Relaxed structures from a DFT study of In on Ru's site in Ru (P63/mmc)

They can include metastable forms and reference structures, such as a clean host or a free molecule. Learned potentials proposed many of the starting structures, and made any amorphous part.

A periodic cell (InRu215), relaxed in r2SCAN:
216
Lattice="12.1703 -7.0265 0 0 -14.0531 0 0 0 -17.0541" pbc="T T T"
Ru 8.114 -17.176 -15.988
Ru 10.782 -17.125 -15.988
Ru 4.054 -14.832 -15.988
Ru 6.762 -14.833 -15.988
Ru 9.472 -14.837 -15.988
In 0 -12.492 -15.988
Ru 2.766 -12.486 -15.988
Ru 5.403 -12.495 -15.988
Ru 8.114 -12.492 -15.988
Ru 10.817 -12.491 -15.988
Ru 6.761 -10.151 -15.988
Ru 1.388 -10.099 -15.988
Ru 4.056 -10.15 -15.988
Ru 9.466 -10.142 -15.988
Ru 10.792 -7.864 -15.988
Ru 0 -7.81 -15.988
Ru 2.698 -7.811 -15.988
Ru 5.408 -7.807 -15.988
Ru 8.116 -7.806 -15.988
Ru 1.353 -5.464 -15.988
Ru 4.057 -5.465 -15.988
Ru 6.768 -5.469 -15.988
Ru 9.404 -5.459 -15.988
Ru 0 -3.122 -15.988
Ru 2.705 -3.116 -15.988
Ru 5.409 -3.124 -15.988
Ru 1.378 -0.837 -15.988
Ru 9.469 -17.959 -13.853
Ru 5.409 -15.615 -13.857
Ru 8.113 -15.615 -13.853
Ru 6.766 -13.273 -13.857
Ru 9.464 -13.268 -13.857
Ru 2.701 -10.932 -13.853
Ru 5.409 -10.93 -13.853
Ru 8.111 -10.934 -13.857
Ru 10.818 -10.931 -13.853
Ru 4.058 -8.588 -13.853
Ru 6.761 -8.588 -13.857
Ru 0 -6.245 -13.857
Ru 2.707 -6.242 -13.857
Ru 5.404 -6.246 -13.857
Ru 1.352 -3.904 -13.853
Ru 4.059 -3.908 -13.857
Ru 6.761 -3.903 -13.853
Ru 0 -1.558 -13.853
Ru 10.814 -15.609 -13.847
Ru 1.382 -13.29 -13.781
Ru 4.063 -13.272 -13.847
Ru 0 -10.895 -13.781
Ru 1.356 -8.583 -13.847
Ru 9.463 -8.594 -13.847
Ru 10.788 -6.263 -13.781
Ru 8.107 -6.245 -13.847
Ru 2.707 -1.567 -13.847
Ru 8.115 -17.177 -11.725
Ru 10.808 -17.167 -11.706
Ru 4.059 -14.835 -11.722
Ru 6.76 -14.834 -11.724
Ru 9.464 -14.83 -11.722
Ru 0 -12.492 -11.723
Ru 2.718 -12.488 -11.706
Ru 5.413 -12.492 -11.722
Ru 8.114 -12.492 -11.724
Ru 10.819 -12.492 -11.724
Ru 4.056 -10.15 -11.725
Ru 9.463 -10.153 -11.722
Ru 1.362 -10.14 -11.706
Ru 6.761 -10.148 -11.724
Ru 0 -7.805 -11.722
Ru 2.706 -7.803 -11.722
Ru 5.41 -7.808 -11.724
Ru 8.111 -7.808 -11.722
Ru 10.815 -7.82 -11.706
Ru 1.351 -5.466 -11.724
Ru 4.057 -5.465 -11.724
Ru 6.757 -5.466 -11.722
Ru 9.453 -5.461 -11.706
Ru 0 -3.122 -11.725
Ru 2.707 -3.126 -11.722
Ru 5.409 -3.122 -11.724
Ru 1.355 -0.794 -11.706
Ru 9.465 -17.956 -9.594
Ru 5.41 -15.615 -9.591
Ru 8.113 -15.614 -9.593
Ru 10.816 -15.611 -9.588
Ru 1.354 -13.273 -9.591
Ru 4.061 -13.272 -9.588
Ru 6.763 -13.274 -9.592
Ru 9.466 -13.271 -9.592
Ru 0 -10.928 -9.591
Ru 2.706 -10.93 -9.594
Ru 5.409 -10.93 -9.593
Ru 8.112 -10.931 -9.592
Ru 10.818 -10.931 -9.593
Ru 1.354 -8.584 -9.588
Ru 4.057 -8.588 -9.593
Ru 6.76 -8.589 -9.591
Ru 9.463 -8.592 -9.588
Ru 0 -6.245 -9.591
Ru 2.704 -6.244 -9.592
Ru 5.408 -6.247 -9.592
Ru 8.109 -6.246 -9.588
Ru 10.816 -6.247 -9.591
Ru 1.352 -3.904 -9.593
Ru 4.059 -3.904 -9.592
Ru 6.761 -3.903 -9.593
Ru 0 -1.563 -9.594
Ru 2.707 -1.565 -9.588
Ru 8.114 -17.176 -7.461
Ru 10.818 -17.176 -7.461
Ru 4.059 -14.835 -7.461
Ru 6.761 -14.835 -7.461
Ru 9.465 -14.833 -7.461
Ru 0 -12.492 -7.461
Ru 2.705 -12.491 -7.461
Ru 5.41 -12.491 -7.461
Ru 8.114 -12.492 -7.461
Ru 10.819 -12.491 -7.461
Ru 9.465 -10.151 -7.461
Ru 1.353 -10.149 -7.461
Ru 4.056 -10.15 -7.461
Ru 6.76 -10.149 -7.461
Ru 0 -7.805 -7.461
Ru 2.705 -7.806 -7.461
Ru 5.409 -7.808 -7.461
Ru 8.111 -7.808 -7.461
Ru 10.818 -7.808 -7.461
Ru 1.352 -5.464 -7.461
Ru 4.057 -5.465 -7.461
Ru 6.76 -5.465 -7.461
Ru 9.465 -5.465 -7.461
Ru 0 -3.122 -7.461
Ru 2.705 -3.124 -7.461
Ru 5.41 -3.123 -7.461
Ru 1.352 -0.781 -7.461
Ru 9.465 -17.956 -5.328
Ru 5.41 -15.615 -5.331
Ru 8.113 -15.614 -5.33
Ru 10.816 -15.611 -5.335
Ru 1.354 -13.273 -5.332
Ru 4.061 -13.272 -5.335
Ru 6.763 -13.274 -5.331
Ru 9.466 -13.271 -5.331
Ru 0 -10.928 -5.332
Ru 2.706 -10.93 -5.328
Ru 5.409 -10.93 -5.33
Ru 8.112 -10.931 -5.331
Ru 10.818 -10.931 -5.33
Ru 1.354 -8.584 -5.335
Ru 4.057 -8.588 -5.33
Ru 6.76 -8.589 -5.331
Ru 9.463 -8.592 -5.335
Ru 0 -6.245 -5.331
Ru 2.704 -6.244 -5.331
Ru 5.408 -6.247 -5.331
Ru 8.109 -6.246 -5.335
Ru 10.816 -6.247 -5.332
Ru 1.352 -3.904 -5.33
Ru 4.059 -3.904 -5.331
Ru 6.761 -3.903 -5.33
Ru 0 -1.563 -5.328
Ru 2.707 -1.565 -5.335
Ru 8.115 -17.177 -3.197
Ru 10.808 -17.167 -3.216
Ru 4.059 -14.835 -3.2
Ru 6.76 -14.834 -3.198
Ru 9.464 -14.83 -3.201
Ru 0 -12.492 -3.199
Ru 2.718 -12.488 -3.216
Ru 5.413 -12.492 -3.201
Ru 8.114 -12.492 -3.198
Ru 10.819 -12.492 -3.198
Ru 4.056 -10.15 -3.197
Ru 9.463 -10.153 -3.201
Ru 1.362 -10.14 -3.216
Ru 6.761 -10.148 -3.198
Ru 0 -7.805 -3.2
Ru 2.706 -7.803 -3.201
Ru 5.41 -7.808 -3.198
Ru 8.111 -7.808 -3.2
Ru 10.815 -7.82 -3.216
Ru 1.351 -5.466 -3.198
Ru 4.057 -5.465 -3.198
Ru 6.757 -5.466 -3.201
Ru 9.453 -5.461 -3.216
Ru 0 -3.122 -3.197
Ru 2.707 -3.126 -3.201
Ru 5.409 -3.122 -3.198
Ru 1.355 -0.794 -3.216
Ru 9.469 -17.959 -1.07
Ru 5.409 -15.615 -1.065
Ru 8.113 -15.615 -1.069
Ru 10.814 -15.609 -1.076
Ru 1.382 -13.29 -1.141
Ru 4.063 -13.272 -1.076
Ru 6.766 -13.273 -1.065
Ru 9.464 -13.268 -1.065
Ru 0 -10.895 -1.141
Ru 2.701 -10.932 -1.07
Ru 5.409 -10.93 -1.069
Ru 8.111 -10.934 -1.065
Ru 10.818 -10.931 -1.069
Ru 1.356 -8.583 -1.076
Ru 4.058 -8.588 -1.069
Ru 6.761 -8.588 -1.065
Ru 9.463 -8.594 -1.076
Ru 10.788 -6.263 -1.141
Ru 0 -6.245 -1.065
Ru 2.707 -6.242 -1.065
Ru 5.404 -6.246 -1.065
Ru 8.107 -6.245 -1.076
Ru 1.352 -3.904 -1.069
Ru 4.059 -3.908 -1.065
Ru 6.761 -3.903 -1.069
Ru 0 -1.558 -1.07
Ru 2.707 -1.567 -1.076
